Relaxed surfaces of NiPdP4 (P21/c)

Miller indices refer to the conventional cell with roughly a = 5.6 Å, b = 5.6 Å, c = 5.6 Å, beta = 90.0°. A slab's termination, or an adsorbate's site, needn't be the most stable one. Unless it was free, the lattice is the bulk crystal's, which may come from another functional.

A (010) slab (4 Ni, 16 P and 4 Pd atoms), relaxed in r2SCAN+rVV10:
24
Lattice="5.5862 0 0 0.0009 5.5836 0 0 0 23.9757" pbc="T T F"
P 2.153 1.863 7.324
P 0.776 4.8 7.354
Pd 0.013 2.698 7.899
Ni 2.779 5.498 8.024
P 3.38 3.378 8.305
P 4.929 0.501 8.415
P 2.105 0.721 9.971
P 0.592 3.625 9.988
Ni 5.558 0.127 10.611
Pd 2.802 2.915 10.605
P 4.99 2.238 11.148
P 3.446 5.137 11.234
P 0.653 5.137 12.742
P 2.197 2.238 12.827
Ni 2.765 0.127 13.365
Pd 0.009 2.915 13.371
P 4.898 0.721 14.005
P 3.386 3.625 13.988
P 2.136 0.501 15.561
P 0.587 3.378 15.671
Ni 5.572 5.498 15.952
Pd 2.806 2.698 16.077
P 3.569 4.8 16.621
P 4.946 1.863 16.652

A (010) slab with CO added as an adsorbate (1 C, 8 Ni, 1 O, 32 P and 8 Pd atoms), relaxed in r2SCAN+rVV10 with the first 24 atoms held:
50
Lattice="-5.5853 5.5836 0 -5.5872 -5.5836 0 0 0 23.9757" pbc="T T F"
P -4.811 -0.784 6.104
P -9.019 1.863 6.074
P -3.433 1.863 6.074
P -4.81 4.8 6.104
Pd -5.574 -2.886 6.649
Pd -5.573 2.698 6.649
Ni -8.394 -0.085 6.774
Ni -2.808 -0.085 6.774
P -7.794 -2.206 7.055
P -2.207 -2.206 7.055
P -6.244 0.501 7.165
P -0.657 0.501 7.165
P -4.995 -1.959 8.738
P -9.068 0.721 8.721
P -3.482 0.721 8.721
P -4.994 3.625 8.738
Ni -5.615 -5.456 9.361
Pd -8.371 -2.668 9.355
Pd -2.785 -2.668 9.355
Ni -5.615 0.127 9.361
P -6.183 -3.346 9.898
P -6.183 2.238 9.898
P -7.727 -0.446 9.984
P -2.141 -0.446 9.984
P -10.53 -0.438 11.48
P -4.934 -0.45 11.509
P -3.405 -3.335 11.571
P -3.395 2.243 11.571
Pd -5.591 -2.67 12.147
Ni -8.415 0.145 12.11
Ni -2.812 0.143 12.126
Pd -5.59 2.933 12.108
P -7.805 -1.947 12.715
P -2.222 -1.948 12.725
P -6.278 0.739 12.742
P -6.247 -4.886 12.805
P -8.997 0.624 14.308
P -3.462 0.631 14.285
P -5.045 -2.102 14.432
P -5.029 3.454 14.374
Ni -5.62 0.051 14.717
Pd -8.364 -2.737 14.832
Pd -2.777 -2.74 14.845
Ni -5.596 -5.528 14.891
P -7.607 -0.628 15.434
P -2.147 -0.602 15.479
P -6.211 2.012 15.489
P -6.224 -3.426 15.656
C -10.696 -0.208 16.6
O -10.44 -0.385 17.692

A (010) slab with CO added as an adsorbate (1 C, 8 Ni, 1 O, 32 P and 8 Pd atoms), relaxed in r2SCAN+rVV10 with the first 24 atoms held:
50
Lattice="-5.5853 5.5836 0 -5.5872 -5.5836 0 0 0 23.9757" pbc="T T F"
P -4.811 -0.784 6.104
P -9.019 1.863 6.074
P -3.433 1.863 6.074
P -4.81 4.8 6.104
Pd -5.574 -2.886 6.649
Pd -5.573 2.698 6.649
Ni -8.394 -0.085 6.774
Ni -2.808 -0.085 6.774
P -7.794 -2.206 7.055
P -2.207 -2.206 7.055
P -6.244 0.501 7.165
P -0.657 0.501 7.165
P -4.995 -1.959 8.738
P -9.068 0.721 8.721
P -3.482 0.721 8.721
P -4.994 3.625 8.738
Ni -5.615 -5.456 9.361
Pd -8.371 -2.668 9.355
Pd -2.785 -2.668 9.355
Ni -5.615 0.127 9.361
P -6.183 -3.346 9.898
P -6.183 2.238 9.898
P -7.727 -0.446 9.984
P -2.141 -0.446 9.984
P -10.543 -0.46 11.494
P -4.963 -0.461 11.489
P -3.4 -3.34 11.615
P -3.392 2.252 11.617
Ni -2.853 0.141 12.053
Ni -8.435 0.15 12.066
Pd -5.572 2.88 12.148
Pd -5.569 -2.705 12.158
P -7.713 -1.876 12.639
P -2.129 -1.882 12.593
P -6.333 0.696 12.746
P -0.753 0.707 12.741
P -9.233 0.248 14.277
P -3.657 0.158 14.258
P -5.132 -2.566 14.61
Ni -5.777 -0.429 14.615
P -5.13 3.028 14.603
Ni -5.772 5.148 14.574
P -2.202 -1.426 14.743
P -7.788 -1.331 14.797
Pd -3.019 2.179 15.135
P -6.459 -4.135 15.454
P -6.412 1.474 15.478
Pd -8.65 2.177 15.525
C -9.173 1.8 17.456
O -9.329 1.517 18.544

A (010) slab (8 Ni, 32 P and 8 Pd atoms), relaxed in r2SCAN+rVV10 with the first 24 atoms held:
48
Lattice="-5.5853 5.5836 0 -5.5872 -5.5836 0 0 0 23.9757" pbc="T T F"
P -4.811 -0.784 6.104
P -9.019 1.863 6.074
P -3.433 1.863 6.074
P -4.81 4.8 6.104
Pd -5.574 -2.886 6.649
Pd -5.573 2.698 6.649
Ni -8.394 -0.085 6.774
Ni -2.808 -0.085 6.774
P -7.794 -2.206 7.055
P -2.207 -2.206 7.055
P -6.244 0.501 7.165
P -0.657 0.501 7.165
P -4.995 -1.959 8.738
P -9.068 0.721 8.721
P -3.482 0.721 8.721
P -4.994 3.625 8.738
Ni -5.615 -5.456 9.361
Pd -8.371 -2.668 9.355
Pd -2.785 -2.668 9.355
Ni -5.615 0.127 9.361
P -6.183 -3.346 9.898
P -6.183 2.238 9.898
P -7.727 -0.446 9.984
P -2.141 -0.446 9.984
P -10.521 -0.446 11.492
P -4.934 -0.446 11.491
P -3.39 -3.345 11.577
P -3.389 2.239 11.577
Pd -5.578 -2.668 12.121
Ni -8.408 0.129 12.114
Ni -2.821 0.128 12.114
Pd -5.577 2.916 12.121
P -7.788 -1.957 12.736
P -2.201 -1.957 12.737
P -6.275 -4.862 12.754
P -6.274 0.722 12.752
P -9.035 0.505 14.311
P -3.448 0.504 14.311
P -4.999 -2.202 14.42
P -4.998 3.381 14.42
Ni -5.601 -0.08 14.7
Ni -5.6 5.504 14.702
Pd -8.362 2.703 14.827
Pd -2.775 2.703 14.826
P -6.221 -3.714 15.407
P -7.603 -0.777 15.374
P -2.016 -0.777 15.375
P -6.222 1.869 15.406

A (010) slab (8 Ni, 32 P and 8 Pd atoms), relaxed in HSE06+D4 with the first 24 atoms held:
48
Lattice="-5.5853 5.5836 0 -5.5872 -5.5836 0 0 0 23.9757" pbc="T T F"
P -4.811 -0.784 6.104
P -9.019 1.863 6.074
P -3.433 1.863 6.074
P -4.81 4.8 6.104
Pd -5.574 -2.886 6.649
Pd -5.573 2.698 6.649
Ni -8.394 -0.085 6.774
Ni -2.808 -0.085 6.774
P -7.794 -2.206 7.055
P -2.207 -2.206 7.055
P -6.244 0.501 7.165
P -0.657 0.501 7.165
P -4.995 -1.959 8.738
P -9.068 0.721 8.721
P -3.482 0.721 8.721
P -4.994 3.625 8.738
Ni -5.615 -5.456 9.361
Pd -8.371 -2.668 9.355
Pd -2.785 -2.668 9.355
Ni -5.615 0.127 9.361
P -6.183 -3.346 9.898
P -6.183 2.238 9.898
P -7.727 -0.446 9.984
P -2.141 -0.446 9.984
P -10.526 -0.415 11.491
P -4.939 -0.415 11.491
P -3.354 -3.308 11.587
P -3.353 2.276 11.587
Ni -8.434 0.142 12.044
Ni -2.848 0.142 12.044
Pd -5.516 -2.64 12.05
Pd -5.515 2.943 12.05
P -6.4 -4.733 12.569
P -7.64 -1.848 12.575
P -2.054 -1.848 12.575
P -6.399 0.85 12.569
P -9.133 -0.099 14.298
P -3.547 -0.099 14.298
P -4.872 -2.845 14.442
P -4.871 2.739 14.442
Ni -5.541 -0.863 14.738
Ni -5.54 4.72 14.738
P -6.286 -4.475 14.761
P -7.589 -1.579 14.771
P -2.003 -1.579 14.771
P -6.285 1.108 14.761
Pd -8.398 1.921 14.948
Pd -2.812 1.921 14.948

A (010) slab with CO added as an adsorbate (1 C, 8 Ni, 1 O, 32 P and 8 Pd atoms), relaxed in HSE06+D4 with the first 24 atoms held:
50
Lattice="-5.5853 5.5836 0 -5.5872 -5.5836 0 0 0 23.9757" pbc="T T F"
P -4.811 -0.784 6.104
P -9.019 1.863 6.074
P -3.433 1.863 6.074
P -4.81 4.8 6.104
Pd -5.574 -2.886 6.649
Pd -5.573 2.698 6.649
Ni -8.394 -0.085 6.774
Ni -2.808 -0.085 6.774
P -7.794 -2.206 7.055
P -2.207 -2.206 7.055
P -6.244 0.501 7.165
P -0.657 0.501 7.165
P -4.995 -1.959 8.738
P -9.068 0.721 8.721
P -3.482 0.721 8.721
P -4.994 3.625 8.738
Ni -5.615 -5.456 9.361
Pd -8.371 -2.668 9.355
Pd -2.785 -2.668 9.355
Ni -5.615 0.127 9.361
P -6.183 -3.346 9.898
P -6.183 2.238 9.898
P -7.727 -0.446 9.984
P -2.141 -0.446 9.984
P -10.529 -0.414 11.484
P -4.947 -0.41 11.495
P -3.355 -3.312 11.594
P -3.35 2.279 11.593
Pd -5.514 -2.641 12.05
Ni -8.439 0.149 12.04
Ni -2.851 0.142 12.048
Pd -5.515 2.943 12.048
P -6.401 -4.732 12.569
P -2.06 -1.853 12.56
P -7.64 -1.839 12.58
P -6.418 0.857 12.562
P -3.536 -0.094 14.305
P -9.109 -0.026 14.289
P -4.834 -2.846 14.438
P -4.879 2.738 14.453
P -2.006 -1.616 14.736
Ni -5.536 -0.854 14.738
P -6.321 1.12 14.746
Ni -5.533 4.735 14.712
P -6.279 -4.458 14.759
P -7.597 -1.555 14.772
Pd -2.813 1.933 14.972
Pd -8.43 1.912 15.35
C -8.807 1.68 17.335
O -9.107 1.492 18.407
